Relaxed surfaces of BaPd6O8 (Fm-3m)

Miller indices refer to the conventional cell with roughly a = 9.8 Å. A slab's termination, or an adsorbate's site, needn't be the most stable one. Unless it was free, the lattice is the bulk crystal's, which may come from another functional.

A (111) slab with NH3 added as an adsorbate (Ba2H3NO16Pd12), relaxed in RPBE with the first 15 atoms held:
34
Lattice="7.04 0 0 -3.52 6.0968 0 0 0 25.5828" pbc="T T F"
O 2.152 1.242 6.972
O 4.888 1.242 6.972
O 3.52 3.612 6.972
Ba 0 0 7.135
Pd 3.52 0.071 7.728
Pd 1.822 3.013 7.728
Pd 5.218 3.013 7.728
O 0 2.387 8.41
O -1.453 4.903 8.41
O 1.453 4.903 8.41
O 0 0 10.077
Pd 0 2.032 10.381
Pd -1.76 5.081 10.381
Pd 1.76 5.081 10.381
O 0 4.065 10.685
O -0.003 1.657 12.398
O -2.09 5.272 12.397
O 2.088 5.275 12.401
Pd 1.748 1.015 13.226
Pd 5.298 1.021 13.249
Pd 3.528 4.086 13.249
Ba -0.011 4.064 13.309
O 3.524 0.414 14.036
O 2.114 2.854 14.037
O 4.941 2.859 14.126
Pd 3.494 0.06 16.055
Pd 1.787 3.018 16.054
O 0.004 4.081 16.108
Pd 5.179 3.006 16.151
O 3.452 2.007 16.538
N -1.589 3.176 18.262
H -0.716 3.693 18.39
H 5.526 2.258 18.703
H 4.68 3.682 18.7

A (111) slab with NH3 added as an adsorbate (Ba2H3NO16Pd12), relaxed in RPBE with the first 15 atoms held:
34
Lattice="7.04 0 0 -3.52 6.0968 0 0 0 25.5828" pbc="T T F"
O 3.52 2.032 6.549
Pd 3.52 0.064 6.985
Pd 1.815 3.017 6.985
Pd 5.225 3.017 6.985
O 0 4.065 6.96
O 3.52 0.394 9.011
O 2.101 2.851 9.011
O 4.939 2.851 9.011
Pd 1.76 1.016 9.828
Pd 5.28 1.016 9.828
Ba 0 4.065 9.828
Pd 3.52 4.065 9.828
O 0 1.641 10.685
O -2.098 5.276 10.685
O 2.098 5.276 10.685
O 0.001 4.065 12.385
Pd 0.001 1.998 12.704
Pd -1.79 5.099 12.702
Pd 1.791 5.098 12.704
O 0 0.001 13.108
O 0.002 2.384 14.671
O -1.453 4.906 14.667
O 1.457 4.906 14.671
Pd 3.519 0.067 15.336
Pd 1.821 3.016 15.343
Pd 5.223 3.019 15.335
Ba 0.004 0 16.06
O 2.159 1.245 16.097
O 4.881 1.249 16.089
O 3.523 3.608 16.098
H 5.244 1.126 18.459
N 6.03 0.699 18.962
H -0.585 1.442 19.521
H 5.624 0.038 19.628
